Relaxed crystal structures

LaV3O6 (C2/m), relaxed in r2SCAN+U:
{"group": "C2/m", "cell": {"a": 8.387, "b": 8.503, "c": 6.653, "beta": 90.41}, "sites": [["La", "4g", 0, 0.2485, 0], ["V", "2c", 0, 0, 0.5], ["V", "2d", 0, 0.5, 0.5], ["V", "4f", 0.25, 0.25, 0.5], ["V", "4i", 0.2545, 0, 0.2086], ["O", "4h", 0, 0.2432, 0.5], ["O", "4i", 0.0241, 0, 0.2065], ["O", "4i", 0.2542, 0, 0.5043], ["O", "4i", 0.484, 0, 0.2053], ["O", "8j", 0.2488, 0.2695, 0.7935]]}

LaV3O6 (P21/c), relaxed in r2SCAN+U:
{"group": "P2_1/n", "cell": {"a": 9.955, "b": 10.947, "c": 8.917, "beta": 107.59}, "sites": [["La", "4e", 0.756, 0.6555, 0.3049], ["La", "4e", 0.7555, 0.6559, 0.6982], ["V", "4e", 0.4189, 0.1022, 0.2218], ["V", "4e", 0.4155, 0.102, 0.5512], ["V", "4e", 0.4195, 0.1053, 0.8946], ["V", "4e", 0.435, 0.6082, 0.2233], ["V", "4e", 0.4264, 0.6162, 0.5551], ["V", "4e", 0.447, 0.6134, 0.8998], ["O", "4e", 0.2122, 0.1435, 0.1584], ["O", "4e", 0.1989, 0.1638, 0.4816], ["O", "4e", 0.2114, 0.1437, 0.8148], ["O", "4e", 0.1135, 0.484, 0.1179], ["O", "4e", 0.1153, 0.4687, 0.4559], ["O", "4e", 0.1057, 0.4865, 0.7866], ["O", "4e", 0.523, 0.7771, 0.2624], ["O", "4e", 0.5277, 0.7766, 0.5905], ["O", "4e", 0.5157, 0.792, 0.9163], ["O", "4e", 0.4312, 0.4294, 0.2271], ["O", "4e", 0.4187, 0.4293, 0.5569], ["O", "4e", 0.4241, 0.4277, 0.8989]]}

LaV3O6 (C2221), relaxed in r2SCAN+U:
{"group": "C222_1", "cell": {"a": 8.953, "b": 10.052, "c": 10.252}, "sites": [["La", "8c", 0.1989, 0.1143, 0.2516], ["V", "8c", 0.0008, 0.1336, 0.9282], ["V", "8c", 0.1578, 0.3681, 0.0689], ["V", "8c", 0.1603, 0.3658, 0.4333], ["O", "4a", 0.1863, 0, 0], ["O", "4a", 0.5095, 0, 0], ["O", "4a", 0.8367, 0, 0], ["O", "4b", 0, 0.9414, 0.25], ["O", "8c", 0.0026, 0.2232, 0.3938], ["O", "8c", 0.1613, 0.2612, 0.9018], ["O", "8c", 0.1654, 0.4119, 0.2507], ["O", "8c", 0.1681, 0.2619, 0.5983]]}

LaV3O6 (P63), relaxed in r2SCAN+U:
{"group": "P6_3", "cell": {"a": 9.467, "c": 9.076}, "sites": [["La", "2a", 0, 0, 0], ["La", "2b", "1/3", "2/3", 0.1044], ["La", "2b", "1/3", "2/3", 0.7261], ["V", "6c", 0.0022, 0.6518, 0.0797], ["V", "6c", 0.002, 0.6608, 0.7531], ["V", "6c", 0.0105, 0.6468, 0.4124], ["O", "6c", 0.1022, 0.2798, 0.4125], ["O", "6c", 0.1078, 0.5953, 0.5756], ["O", "6c", 0.1086, 0.5872, 0.2551], ["O", "6c", 0.1178, 0.3049, 0.0792], ["O", "6c", 0.1239, 0.3296, 0.7427], ["O", "6c", 0.1262, 0.6089, 0.917]]}

LaV3O6 (C2/m), relaxed in r2SCAN+U:
{"group": "C2/m", "cell": {"a": 5.161, "b": 8.751, "c": 5.93, "beta": 105.6}, "sites": [["La", "2c", 0, 0, 0.5], ["V", "2b", 0, 0.5, 0], ["V", "4g", 0, 0.1757, 0], ["O", "4i", 0.2175, 0, 0.1803], ["O", "8j", 0.2219, 0.3346, 0.1969]]}

LaV3O6 (P212121), relaxed in r2SCAN+U:
{"group": "P2_12_12_1", "cell": {"a": 9.479, "b": 10.945, "c": 8.925}, "sites": [["La", "4a", 0.0023, 0.6548, 0.029], ["La", "4a", 0.0075, 0.6559, 0.637], ["V", "4a", 0.6668, 0.1016, -0.0054], ["V", "4a", 0.6699, 0.1089, 0.3245], ["V", "4a", 0.6707, 0.0986, 0.6665], ["V", "4a", 0.6821, 0.6074, -0.0077], ["V", "4a", 0.6938, 0.6096, 0.3303], ["V", "4a", 0.679, 0.6196, 0.6685], ["O", "4a", 0.4587, 0.143, 0.0053], ["O", "4a", 0.4628, 0.158, 0.3332], ["O", "4a", 0.4563, 0.1501, 0.6639], ["O", "4a", 0.3552, 0.487, 0.0038], ["O", "4a", 0.3697, 0.4745, 0.3381], ["O", "4a", 0.3606, 0.475, 0.6753], ["O", "4a", 0.7681, 0.7758, 0.0029], ["O", "4a", 0.7646, 0.7919, 0.335], ["O", "4a", 0.7812, 0.7787, 0.6632], ["O", "4a", 0.6783, 0.4273, -0.0065], ["O", "4a", 0.6655, 0.4221, 0.3305], ["O", "4a", 0.6828, 0.4361, 0.667]]}

LaV3O6 (P42/n), relaxed in r2SCAN+U:
{"group": "P4_2/n", "origin": 2, "cell": {"a": 7.571, "c": 7.811}, "sites": [["La", "4e", 0.75, 0.25, 0.2263], ["V", "2a", 0.25, 0.25, 0.25], ["V", "2b", 0.25, 0.25, 0.75], ["V", "4c", 0, 0, 0], ["V", "4d", 0, 0, 0.5], ["O", "8g", 0.0557, 0.2456, 0.0859], ["O", "8g", 0.0579, 0.7506, 0.5317], ["O", "8g", 0.0607, 0.4323, 0.7548]]}

LaV3O6 (P42), relaxed in r2SCAN+U:
{"group": "P4_2", "cell": {"a": 7.566, "c": 7.779}, "sites": [["La", "2a", 0, 0, 0.2263], ["La", "2b", 0.5, 0.5, 0.7742], ["V", "2c", 0.5, 0, 0.2522], ["V", "2c", 0.5, 0, 0.8147], ["V", "4d", 0.2479, 0.7438, 0.0014], ["V", "4d", 0.2558, 0.753, 0.5025], ["O", "4d", 0.3147, 0.9957, 0.0717], ["O", "4d", 0.196, 0.5041, 0.909], ["O", "4d", 0.3099, 0.5003, 0.5333], ["O", "4d", 0.1925, 1.0009, 0.467], ["O", "4d", 0.3111, 0.1837, 0.7609], ["O", "4d", 0.1871, 0.319, 0.249]]}

LaV3O6 (P21/c), relaxed in r2SCAN+U:
{"group": "P2_1/n", "cell": {"a": 10.953, "b": 9.495, "c": 8.911, "beta": 90.33}, "sites": [["La", "4e", 0.6553, 0.7549, 0.3875], ["La", "4e", 0.6557, 0.7565, 0.7822], ["V", "4e", 0.1054, 0.422, 0.0779], ["V", "4e", 0.1013, 0.4154, 0.4203], ["V", "4e", 0.1027, 0.4162, 0.7506], ["V", "4e", 0.6133, 0.4468, 0.0812], ["V", "4e", 0.6161, 0.4262, 0.4203], ["V", "4e", 0.6094, 0.4346, 0.7544], ["O", "4e", 0.1436, 0.2134, 0.0865], ["O", "4e", 0.1632, 0.1989, 0.4156], ["O", "4e", 0.1452, 0.2104, 0.7436], ["O", "4e", 0.484, 0.1127, 0.0795], ["O", "4e", 0.469, 0.1162, 0.4165], ["O", "4e", 0.4866, 0.1056, 0.7503], ["O", "4e", 0.7922, 0.5156, 0.0881], ["O", "4e", 0.7764, 0.5285, 0.4181], ["O", "4e", 0.7772, 0.5225, 0.7446], ["O", "4e", 0.4269, 0.4242, 0.0767], ["O", "4e", 0.4295, 0.4188, 0.4155], ["O", "4e", 0.4309, 0.4318, 0.7509]]}

LaGa3O6 (P21/c), no spin, relaxed in r2SCAN+U:
{"group": "P2_1/n", "cell": {"a": 9.867, "b": 10.932, "c": 8.808, "beta": 107.45}, "sites": [["La", "4e", 0.7557, 0.6557, 0.3041], ["La", "4e", 0.7594, 0.6568, 0.701], ["Ga", "4e", 0.4233, 0.1028, 0.2272], ["Ga", "4e", 0.4085, 0.1003, 0.5509], ["Ga", "4e", 0.4189, 0.1043, 0.8923], ["Ga", "4e", 0.4339, 0.6024, 0.2278], ["Ga", "4e", 0.4278, 0.6159, 0.5579], ["Ga", "4e", 0.4495, 0.6143, 0.9009], ["O", "4e", 0.2003, 0.1427, 0.1547], ["O", "4e", 0.199, 0.1597, 0.4826], ["O", "4e", 0.2013, 0.1462, 0.8132], ["O", "4e", 0.113, 0.4861, 0.1207], ["O", "4e", 0.1169, 0.4773, 0.4564], ["O", "4e", 0.1125, 0.4872, 0.7869], ["O", "4e", 0.529, 0.7847, 0.2601], ["O", "4e", 0.535, 0.7829, 0.5944], ["O", "4e", 0.5216, 0.7902, 0.9211], ["O", "4e", 0.4287, 0.4258, 0.2282], ["O", "4e", 0.4185, 0.4271, 0.5555], ["O", "4e", 0.4296, 0.4296, 0.8923]]}

LaGa3O6 (P42/nmc), no spin, relaxed in r2SCAN+U:
{"group": "P4_2/nmc", "origin": 2, "cell": {"a": 7.473, "c": 7.777}, "sites": [["La", "4d", 0.25, 0.25, 0.2258], ["Ga", "2a", 0.75, 0.25, 0.75], ["Ga", "2b", 0.75, 0.25, 0.25], ["Ga", "8e", 0, 0, 0], ["O", "8f", 0.0665, 0.9335, 0.25], ["O", "8g", 0.25, 0.0595, 0.9672], ["O", "8g", 0.25, 0.5582, 0.5883]]}

LaV3O6 (C2/m), relaxed in HSE06:
{"group": "C2/m", "cell": {"a": 5.143, "b": 8.748, "c": 5.92, "beta": 105.87}, "sites": [["La", "2c", 0, 0, 0.5], ["V", "2b", 0, 0.5, 0], ["V", "4g", 0, 0.1748, 0], ["O", "4i", 0.2177, 0, 0.1808], ["O", "8j", 0.2233, 0.3347, 0.1955]]}

LaV3O6 (P21/c), relaxed in HSE06:
{"group": "P2_1/n", "cell": {"a": 9.923, "b": 10.9, "c": 8.904, "beta": 107.56}, "sites": [["La", "4e", 0.7557, 0.6559, 0.3055], ["La", "4e", 0.7551, 0.6557, 0.6979], ["V", "4e", 0.4192, 0.102, 0.2219], ["V", "4e", 0.4153, 0.1014, 0.5519], ["V", "4e", 0.4201, 0.1052, 0.8948], ["V", "4e", 0.4349, 0.6073, 0.2241], ["V", "4e", 0.4266, 0.6159, 0.5551], ["V", "4e", 0.4469, 0.6137, 0.901], ["O", "4e", 0.2117, 0.1439, 0.1589], ["O", "4e", 0.1997, 0.1645, 0.4811], ["O", "4e", 0.2109, 0.1445, 0.8152], ["O", "4e", 0.113, 0.4841, 0.1182], ["O", "4e", 0.1154, 0.4688, 0.456], ["O", "4e", 0.1056, 0.4864, 0.7853], ["O", "4e", 0.5235, 0.7769, 0.2618], ["O", "4e", 0.5295, 0.7768, 0.5913], ["O", "4e", 0.5153, 0.7917, 0.9168], ["O", "4e", 0.432, 0.4292, 0.2277], ["O", "4e", 0.4187, 0.4297, 0.556], ["O", "4e", 0.4244, 0.4285, 0.8975]]}

LaV3O6 (Cmcm), relaxed in r2SCAN+U:
{"group": "Cmcm", "cell": {"a": 8.744, "b": 5.156, "c": 11.431}, "sites": [["La", "4c", 0, 0.6571, 0.25], ["V", "4a", 0, 0, 0], ["V", "8e", 0.3245, 0, 0], ["O", "8f", 0, 0.3387, 0.0905], ["O", "16h", 0.3348, 0.3387, 0.0984]]}
